Relaxed surfaces of CaTiN2 (Pmmn)

Miller indices refer to the conventional cell with roughly a = 3.6 Å, b = 3.9 Å, c = 7.5 Å. A slab's termination, or an adsorbate's site, needn't be the most stable one. Unless it was free, the lattice is the bulk crystal's, which may come from another functional.

A (001) slab (4 Ca, 8 N and 4 Ti atoms), relaxed in r2SCAN:
16
Lattice="3.6334 0 0 0 3.9048 0 0 0 27.8151" pbc="T T F"
Ca 2.725 2.929 7.543
N 0.908 0.976 7.62
Ti 0.908 0.976 9.444
N 0.908 2.929 9.946
N 2.725 0.976 10.335
Ti 2.725 2.929 10.842
N 2.725 2.929 12.676
Ca 0.908 0.976 12.773
Ca 2.725 2.929 15.042
N 0.908 0.976 15.14
Ti 0.908 0.976 16.973
N 0.908 2.929 17.48
N 2.725 0.976 17.869
Ti 2.725 2.929 18.372
N 2.725 2.929 20.195
Ca 0.908 0.976 20.272

A (010) slab (6 Ca, 12 N and 6 Ti atoms), relaxed in r2SCAN:
24
Lattice="3.6334 0 0 0 7.5299 0 0 0 24.782" pbc="T T F"
N 2.725 3.687 7.435
Ti 0.908 4.582 7.58
Ca 0.908 1.107 7.814
N 0.908 6.358 7.882
N 2.725 1.279 9.435
Ti 2.725 3.133 9.403
N 0.908 3.977 9.444
Ca 2.725 6.39 9.51
Ca 0.908 1.147 11.444
N 2.725 3.605 11.397
Ti 0.908 4.464 11.433
N 0.908 6.292 11.496
N 2.725 1.238 13.286
Ti 2.725 3.065 13.349
Ca 2.725 6.383 13.338
N 0.908 3.925 13.385
Ca 0.908 1.14 15.272
N 2.725 3.553 15.338
N 0.908 6.251 15.347
Ti 0.908 4.396 15.38
N 2.725 1.172 16.9
Ca 2.725 6.423 16.968
Ti 2.725 2.948 17.203
N 0.908 3.843 17.347

A (101) slab (8 Ca, 16 N and 8 Ti atoms), relaxed in r2SCAN:
32
Lattice="3.9048 0 0 0 8.3607 0 0 0 27.4574" pbc="T T F"
N 2.929 1.727 7.854
Ca 2.929 4.407 7.903
Ti 0.976 1.955 8.275
N 2.929 6.547 8.833
N 0.976 3.674 9.053
Ti 2.929 8.292 9.222
N 0.976 0.529 9.512
Ca 0.976 5.85 10.153
Ca 2.929 2.923 10.848
N 2.929 8.349 11.277
Ti 0.976 0.455 11.546
N 2.929 5.086 11.9
N 0.976 2.109 12.342
Ti 2.929 6.773 12.607
N 0.976 7.252 12.823
Ca 0.976 4.256 13.389
Ca 2.929 1.413 14.068
N 2.929 6.778 14.634
Ti 0.976 7.256 14.85
N 2.929 3.56 15.115
N 0.976 0.583 15.557
Ti 2.929 5.214 15.911
N 0.976 5.68 16.18
Ca 0.976 2.745 16.609
Ca 2.929 8.179 17.305
N 2.929 5.139 17.945
Ti 0.976 5.737 18.235
N 2.929 1.995 18.404
N 0.976 7.482 18.625
Ti 2.929 3.714 19.182
Ca 0.976 1.261 19.555
N 0.976 3.942 19.603

A (011) slab (8 Ca, 16 N and 8 Ti atoms), relaxed in r2SCAN:
32
Lattice="3.6334 0 0 0 8.4822 0 0 0 28.1951" pbc="T T F"
N 2.725 7.293 7.845
Ca 2.725 4.411 7.994
Ti 0.908 6.956 8.407
N 2.725 2.337 8.929
N 0.908 5.233 9.226
Ti 2.725 0.605 9.357
N 0.908 8.284 9.757
Ca 0.908 3.084 10.386
Ca 2.725 6.021 11.021
N 2.725 0.88 11.389
Ti 0.908 0.127 11.788
N 2.725 3.899 12.159
N 0.908 6.963 12.614
Ti 2.725 2.236 12.92
N 0.908 1.458 13.294
Ca 0.908 4.843 13.761
Ca 2.725 7.74 14.434
N 2.725 2.643 14.901
Ti 0.908 1.865 15.275
N 2.725 5.62 15.581
N 0.908 0.202 16.036
Ti 2.725 3.974 16.407
N 0.908 3.221 16.806
Ca 0.908 6.563 17.174
Ca 2.725 1.017 17.809
N 2.725 4.299 18.438
Ti 0.908 3.496 18.838
N 2.725 7.351 18.969
N 0.908 1.764 19.266
Ti 2.725 5.627 19.788
Ca 0.908 8.172 20.202
N 0.908 5.29 20.35

A (001) slab (2 Ca, 4 N and 2 Ti atoms), relaxed in RPBE:
8
Lattice="3.7296 0 0 0 3.9193 0 0 0 20.3712" pbc="T T F"
N 0.932 0.98 7.634
Ca 2.797 2.939 7.559
Ti 0.932 0.98 9.478
N 0.932 2.939 10.04
N 2.797 0.98 10.331
Ti 2.797 2.939 10.893
N 2.797 2.939 12.737
Ca 0.932 0.98 12.813

A (001) slab with H added as an adsorbate (4 Ca, 1 H, 8 N and 4 Ti atoms, net moment 0.4 μB), relaxed in RPBE with the first 8 atoms held:
17
Lattice="3.7296 3.9193 0 -3.7296 3.9193 0 0 0 20.3712" pbc="T T F"
Ca -0.932 2.939 6.309
Ca 2.797 2.939 6.309
N 0.932 0.98 6.384
N 0.932 4.899 6.384
Ti 0.932 0.98 8.228
Ti 0.932 4.899 8.228
N -2.797 2.939 8.79
N 0.932 2.939 8.79
N -0.929 0.994 9.094
N -0.927 4.885 9.106
Ti -0.935 2.939 9.584
Ti 2.793 2.941 9.615
N -0.961 2.932 11.543
N -0.83 6.863 11.456
Ca 0.812 0.893 11.581
Ca 0.814 4.987 11.562
H -0.903 2.944 12.579
